Relaxed structures from a DFT study of C at the coincidence interface of Cu(111) with two sheets of graphene

They can include metastable forms and reference structures, such as a clean host or a free molecule. Learned potentials proposed many of the starting structures, and made any amorphous part.

A slab (C53Cu84), relaxed in r2SCAN+rVV10 with the first 38 atoms held:
137
Lattice="7.5521 4.3602 0 -7.5521 4.3602 0 0 0 31.86" pbc="T T F"
C -0.976 0.972 9.832
C 1.734 1.643 9.83
C 3.09 1.979 9.83
C -0.589 2.314 9.825
C 0.766 2.649 9.824
C -2.912 2.985 9.829
C -1.557 3.321 9.824
C 3.477 3.32 9.829
C -5.236 3.655 9.83
C 4.833 3.656 9.832
C -3.881 3.991 9.83
C 1.154 3.991 9.818
C 2.509 4.326 9.824
C -6.204 4.662 9.83
C -1.17 4.662 9.818
C 0.186 4.997 9.815
C 5.22 4.997 9.832
C -3.493 5.333 9.83
C -2.138 5.668 9.824
C 2.897 5.668 9.825
C 4.252 6.003 9.832
C 0.573 6.339 9.818
C 1.929 6.674 9.824
C -1.75 7.01 9.825
C -0.395 7.345 9.824
C -0.008 8.686 9.829
Cu -1.072 1.363 13.087
Cu 1.446 1.365 13.088
Cu -4.851 3.544 13.088
Cu -2.331 3.541 13.09
Cu 0.188 3.544 13.093
Cu 2.705 3.545 13.09
Cu 5.219 3.543 13.087
Cu -3.59 5.722 13.088
Cu -1.074 5.722 13.093
Cu 1.443 5.726 13.093
Cu 3.962 5.725 13.087
Cu 0.183 7.905 13.09
C -0.04 0.023 6.469
C 0.347 1.365 6.469
C 1.703 1.7 6.469
C -1.977 2.036 6.469
C -0.621 2.371 6.469
C -4.3 2.706 6.469
C -2.945 3.042 6.469
C 2.09 3.042 6.468
C 3.445 3.377 6.469
C -5.269 3.713 6.469
C -0.234 3.713 6.467
C 1.122 4.048 6.468
C 6.156 4.048 6.469
C -2.558 4.383 6.468
C -1.202 4.719 6.468
C 3.833 4.719 6.469
C -4.881 5.054 6.469
C 5.188 5.054 6.47
C -3.526 5.39 6.469
C 1.509 5.389 6.468
C 2.864 5.725 6.469
C -0.815 6.06 6.468
C 0.541 6.396 6.468
C -3.139 6.731 6.469
C -1.783 7.067 6.469
C 0.928 7.737 6.468
Cu 0.186 0.638 15.126
Cu -3.592 2.817 15.126
Cu -1.074 2.816 15.127
Cu 1.445 2.817 15.127
Cu 3.963 2.816 15.126
Cu -4.849 4.998 15.126
Cu -2.333 4.997 15.127
Cu 0.185 4.997 15.129
Cu 2.702 4.998 15.127
Cu 5.22 4.997 15.124
Cu -1.075 7.177 15.127
Cu 1.443 7.179 15.128
Cu -2.329 2.093 17.178
Cu 0.189 2.094 17.18
Cu 2.708 2.094 17.175
Cu -6.104 4.274 17.177
Cu -3.586 4.273 17.176
Cu -1.07 4.273 17.177
Cu 1.448 4.273 17.179
Cu 3.965 4.273 17.175
Cu 6.483 4.274 17.174
Cu -2.328 6.453 17.178
Cu 0.189 6.454 17.176
Cu 2.707 6.453 17.18
Cu -1.069 1.366 19.235
Cu 1.451 1.367 19.234
Cu -4.844 3.55 19.234
Cu -2.327 3.549 19.235
Cu 0.19 3.548 19.235
Cu 2.71 3.546 19.235
Cu 5.225 3.548 19.233
Cu -3.586 5.727 19.233
Cu -1.068 5.728 19.233
Cu 1.447 5.728 19.236
Cu 3.966 5.727 19.234
Cu 0.19 7.908 19.234
Cu 0.186 0.639 21.291
Cu -3.588 2.821 21.289
Cu -1.072 2.823 21.29
Cu 1.448 2.82 21.29
Cu 3.968 2.818 21.294
Cu -4.846 5 21.291
Cu -2.329 5.004 21.294
Cu 0.186 5.001 21.293
Cu 2.708 4.997 21.29
Cu 5.223 4.998 21.292
Cu -1.073 7.179 21.295
Cu 1.445 7.179 21.291
Cu -2.327 2.106 23.339
Cu 0.191 2.096 23.328
Cu 2.711 2.088 23.345
Cu -6.111 4.27 23.338
Cu -3.59 4.28 23.345
Cu -1.065 4.283 23.348
Cu 1.46 4.269 23.339
Cu 3.975 4.273 23.348
Cu 6.477 4.276 23.346
Cu 0.187 6.448 23.347
Cu 2.709 6.454 23.328
Cu -2.328 6.454 23.372
Cu 1.402 1.344 25.366
Cu -1.067 1.423 25.365
Cu -4.889 3.519 25.365
Cu 0.236 3.527 25.365
Cu 2.726 3.539 25.391
Cu -2.326 3.567 25.39
Cu 1.496 5.702 25.366
Cu 3.97 5.779 25.365
Cu 0.182 7.904 25.389
Cu 5.235 3.687 25.468
Cu -3.714 5.653 25.461
Cu -0.947 5.668 25.47
C -2.342 6.451 26.347

A slab (C52Cu84), relaxed in r2SCAN+rVV10 with the first 38 atoms held:
136
Lattice="7.5521 4.3602 0 -7.5521 4.3602 0 0 0 31.86" pbc="T T F"
C -0.976 0.972 9.832
C 1.734 1.643 9.83
C 3.09 1.979 9.83
C -0.589 2.314 9.825
C 0.766 2.649 9.824
C -2.912 2.985 9.829
C -1.557 3.321 9.824
C 3.477 3.32 9.829
C -5.236 3.655 9.83
C 4.833 3.656 9.832
C -3.881 3.991 9.83
C 1.154 3.991 9.818
C 2.509 4.326 9.824
C -6.204 4.662 9.83
C -1.17 4.662 9.818
C 0.186 4.997 9.815
C 5.22 4.997 9.832
C -3.493 5.333 9.83
C -2.138 5.668 9.824
C 2.897 5.668 9.825
C 4.252 6.003 9.832
C 0.573 6.339 9.818
C 1.929 6.674 9.824
C -1.75 7.01 9.825
C -0.395 7.345 9.824
C -0.008 8.686 9.829
Cu -1.072 1.363 13.087
Cu 1.446 1.365 13.088
Cu -4.851 3.544 13.088
Cu -2.331 3.541 13.09
Cu 0.188 3.544 13.093
Cu 2.705 3.545 13.09
Cu 5.219 3.543 13.087
Cu -3.59 5.722 13.088
Cu -1.074 5.722 13.093
Cu 1.443 5.726 13.093
Cu 3.962 5.725 13.087
Cu 0.183 7.905 13.09
C 0.407 1.271 6.469
C 1.762 1.607 6.469
C -1.917 1.942 6.469
C -0.561 2.278 6.469
C -4.24 2.613 6.469
C -2.885 2.949 6.469
C 2.15 2.948 6.468
C 3.505 3.284 6.469
C -5.209 3.619 6.469
C -0.174 3.619 6.467
C 1.182 3.955 6.467
C 6.216 3.955 6.469
C -2.498 4.29 6.468
C -1.142 4.626 6.467
C 3.893 4.625 6.469
C -4.821 4.961 6.469
C 5.248 4.961 6.47
C -3.466 5.296 6.469
C 1.569 5.296 6.467
C 2.924 5.632 6.469
C -0.755 5.967 6.467
C 0.601 6.303 6.467
C -3.079 6.638 6.469
C -1.723 6.973 6.468
C 0.988 7.644 6.468
C 0.02 8.65 6.469
Cu 0.185 0.638 15.125
Cu -3.592 2.817 15.125
Cu -1.074 2.816 15.127
Cu 1.444 2.817 15.127
Cu 3.961 2.816 15.126
Cu -4.85 4.997 15.126
Cu -2.333 4.996 15.127
Cu 0.185 4.997 15.129
Cu 2.703 4.997 15.126
Cu 5.219 4.997 15.124
Cu -1.075 7.177 15.127
Cu 1.443 7.178 15.127
Cu -2.328 2.093 17.176
Cu 0.189 2.093 17.177
Cu 2.707 2.093 17.177
Cu -6.104 4.274 17.177
Cu -3.587 4.273 17.177
Cu -1.07 4.273 17.177
Cu 1.448 4.273 17.177
Cu 3.966 4.273 17.176
Cu 6.483 4.274 17.176
Cu -2.328 6.453 17.177
Cu 0.189 6.454 17.177
Cu 2.707 6.453 17.177
Cu -1.07 1.366 19.233
Cu 1.447 1.366 19.233
Cu -4.846 3.546 19.233
Cu -2.329 3.546 19.233
Cu 0.189 3.546 19.234
Cu 2.706 3.546 19.233
Cu 5.223 3.546 19.233
Cu -3.587 5.726 19.233
Cu -1.07 5.726 19.234
Cu 1.447 5.726 19.234
Cu 3.964 5.726 19.233
Cu 0.188 7.907 19.233
Cu 0.188 0.639 21.29
Cu -3.588 2.819 21.29
Cu -1.07 2.819 21.291
Cu 1.447 2.819 21.291
Cu 3.964 2.819 21.29
Cu -4.846 5 21.29
Cu -2.329 4.999 21.291
Cu 0.188 5 21.291
Cu 2.706 5 21.291
Cu 5.223 4.999 21.29
Cu -1.07 7.18 21.291
Cu 1.447 7.18 21.291
Cu -2.324 2.096 23.342
Cu 0.193 2.095 23.342
Cu 2.71 2.095 23.342
Cu -6.1 4.276 23.342
Cu -3.583 4.276 23.342
Cu -1.066 4.276 23.342
Cu 1.452 4.276 23.342
Cu 3.969 4.276 23.342
Cu 6.487 4.276 23.342
Cu -2.324 6.456 23.342
Cu 0.193 6.456 23.342
Cu 2.71 6.456 23.342
Cu -1.067 1.368 25.38
Cu 1.45 1.368 25.381
Cu -4.843 3.548 25.381
Cu -2.325 3.548 25.38
Cu 0.192 3.548 25.38
Cu 2.709 3.548 25.38
Cu 5.227 3.549 25.38
Cu -3.584 5.729 25.381
Cu -1.067 5.728 25.38
Cu 1.451 5.728 25.38
Cu 3.968 5.728 25.38
Cu 0.192 7.909 25.38
